Relaxed surfaces of SiMg2O4 (Fd-3m)

Miller indices refer to the conventional cell with roughly a = 8.1 Å. A slab's termination, or an adsorbate's site, needn't be the most stable one. Unless it was free, the lattice is the bulk crystal's, which may come from another functional.

A (210) slab (24 Mg, 48 O and 12 Si atoms), relaxed in r2SCAN with the first 36 atoms held:
84
Lattice="8.0611 0 0 -4.0306 9.0126 0 0 0 26.8115" pbc="T T F"
Si 1.008 4.056 11.153
O -0.047 7.189 11.54
O 6.093 2.641 11.624
Mg 4.031 2.704 11.603
O 1.968 2.767 11.582
Mg 2.015 7.21 11.603
O 4.078 7.231 11.666
Si 7.053 1.352 12.054
O 0.047 4.485 12.441
Mg 4.031 0 12.504
O 6.093 0.063 12.483
Mg -2.015 4.506 12.504
O -2.062 8.95 12.526
O 3.984 4.527 12.568
Si -3.023 7.661 12.955
O -0.047 1.781 13.343
Mg 2.015 1.803 13.406
O 2.062 6.246 13.427
Mg 0 6.309 13.406
O -2.062 6.372 13.385
O 4.078 1.824 13.469
Si 3.023 4.957 13.856
O 4.078 8.09 14.244
O 5.999 3.542 14.328
Mg 0 3.605 14.307
O 2.062 3.668 14.286
Mg 2.015 8.111 14.307
O -0.047 8.132 14.37
Si 5.038 2.253 14.758
O 3.984 5.387 15.145
O 2.062 0.838 15.229
Mg 0 0.901 15.208
O 5.999 0.964 15.187
Mg -2.015 5.408 15.208
O 0.047 5.429 15.271
Si -1.008 8.562 15.659
O 3.972 2.871 7.121
Mg 3.326 1.136 7.314
O 2.447 4.867 8.046
O 0.462 8.916 7.993
Si 3.151 3.484 8.341
O 2.08 2.053 8.652
O 6.3 1.659 8.936
Mg 1.421 6.203 8.857
O -0.409 6.3 8.935
Mg 0.139 2.071 9.032
Si 5.276 0.41 9.279
O 4.101 3.657 9.726
O 2.174 8.043 9.694
Mg 6.121 3.593 9.759
O -2.106 8.062 9.842
O 0.044 3.712 9.911
Mg 4.076 8.242 10.051
Si -1.134 6.775 10.243
Mg 2.174 0.9 10.521
O 4.211 0.856 10.537
O 1.952 5.361 10.738
O -2.12 5.477 10.686
O 0.025 0.995 10.796
Mg 3.945 5.354 10.793
O 4.092 2.677 15.978
Mg 4.082 7.2 16.034
O -1.938 7.271 16.086
O 2.054 6.875 16.324
Mg 3.364 4.338 16.579
Si 0.888 5.803 16.691
O 3.988 8.919 16.916
O 3.948 0.011 16.953
O -1.101 2.66 17.119
O 1.554 4.389 17.285
Mg 6.147 0.744 17.435
Mg 3.157 1.737 17.376
O 5.066 4.706 17.512
O -0.075 6.313 17.933
Si 5.816 3.327 18.12
O 1.506 1.477 18.419
Mg 0.377 3.161 18.367
Si 0.545 0.104 18.47
O 4.778 2.145 18.485
Mg -0.549 8.071 18.489
Mg -1.898 5.859 18.609
O -2.439 7.851 18.892
O 7.21 0.334 19.198
O -1.279 4.038 19.24

A (210) slab (36 Mg, 72 O and 18 Si atoms), relaxed in r2SCAN with the first 36 atoms held:
126
Lattice="8.0611 0 0 -4.0306 9.0126 0 0 0 32.2191" pbc="T T F"
Si 3.023 4.957 13.856
O 4.078 8.09 14.244
O 5.999 3.542 14.328
Mg 0 3.605 14.307
O 2.062 3.668 14.286
Mg 2.015 8.111 14.307
O -0.047 8.132 14.37
Si 5.038 2.253 14.758
O 3.984 5.387 15.145
O 2.062 0.838 15.229
Mg 0 0.901 15.208
O 5.999 0.964 15.187
Mg -2.015 5.408 15.208
O 0.047 5.429 15.271
Si -1.008 8.562 15.659
O 4.078 2.683 16.046
Mg 2.015 2.704 16.11
O 1.968 7.147 16.131
Mg 4.031 7.21 16.11
O -1.968 7.273 16.089
O -0.047 2.725 16.173
Si 1.008 5.858 16.56
O -0.047 8.992 16.948
Mg 6.046 0 17.011
O -1.968 4.443 17.032
Mg 4.031 4.506 17.011
O 1.968 4.569 16.99
O 0.047 0.021 17.074
Si -1.008 3.154 17.461
O 0.047 6.288 17.849
O 1.968 1.739 17.933
Mg 4.031 1.803 17.912
O 6.093 1.866 17.891
Mg -2.015 6.309 17.912
O 3.984 6.33 17.975
Si 1.008 0.451 18.363
O 3.977 2.881 7.113
Mg 3.334 1.142 7.297
O 2.421 4.856 8.047
O 0.468 8.922 7.985
Si 3.151 3.486 8.335
O 2.087 2.052 8.638
Mg 1.392 6.201 8.835
O 6.31 1.667 8.936
O -0.449 6.282 8.888
Mg 0.151 2.084 9.052
Si 5.291 0.414 9.267
Mg 6.135 3.624 9.728
O 4.113 3.666 9.711
O 2.168 8.038 9.688
O -2.151 8.059 9.808
O 0.053 3.727 9.944
Mg 4.052 8.243 10.135
Si -1.18 6.771 10.191
Mg 2.185 0.903 10.475
O 4.219 0.857 10.522
O 1.946 5.376 10.741
O -2.145 5.475 10.671
O 0.046 1.02 10.803
Mg 3.93 5.343 10.821
Si 1.023 4.076 11.186
O 2.032 2.774 11.521
O -0.12 7.192 11.474
Mg 4.104 2.678 11.556
O 6.123 2.662 11.62
Mg 1.956 7.187 11.573
O 4.043 7.187 11.74
Si 7.077 1.392 12.066
O 6.124 0.069 12.432
Mg -2.012 4.514 12.487
O 0.058 4.493 12.477
O -2.059 8.942 12.497
Mg -0.003 9.002 12.467
O 3.982 4.492 12.596
Si -3.004 7.662 12.978
O -0.033 1.793 13.358
Mg 2.028 1.8 13.363
O 4.097 1.808 13.448
O 2.056 6.247 13.423
Mg -0.01 6.314 13.4
O -2.056 6.366 13.394
O -0.037 3.593 18.786
O 4.113 3.605 18.828
Mg -0.059 8.107 18.819
O 1.987 8.088 18.817
O -2.079 8.166 18.803
Mg 2.081 3.658 18.946
Si 2.964 6.806 19.169
O 0.005 0.845 19.617
Mg 0.05 5.444 19.673
O 2.047 5.566 19.722
O 3.973 0.873 19.773
Mg 5.986 0.869 19.849
O -2.002 5.333 19.763
Si 5.085 4.024 20.116
O 3.939 7.232 20.422
Mg 0.012 2.582 20.57
O 6.01 2.748 20.625
O 2.041 2.604 20.711
Mg -2.126 7.126 20.765
O -0.101 7.103 20.836
Si 2.942 1.252 21.003
O 4.07 4.452 21.287
Mg 4.018 8.944 21.431
O 2.008 0.006 21.468
O 1.989 8.595 21.709
Mg 3.276 6.108 21.823
Si 0.825 7.541 22.163
O -0.108 1.643 22.306
O 3.886 1.731 22.299
O -1.14 4.432 22.533
Mg 3.092 3.483 22.653
O 1.539 6.146 22.739
Mg 6.109 2.55 22.827
O 5.05 6.506 22.771
O -0.11 8.098 23.402
Si 5.746 5.117 23.463
O 1.472 3.227 23.774
O 4.689 3.943 23.803
Mg 0.32 4.909 23.785
Mg 3.416 0.862 23.885
Si 0.495 1.871 23.851
Mg -1.966 7.641 23.996
O 1.525 0.6 24.278
O -0.89 2.145 24.586
O -1.4 5.83 24.622
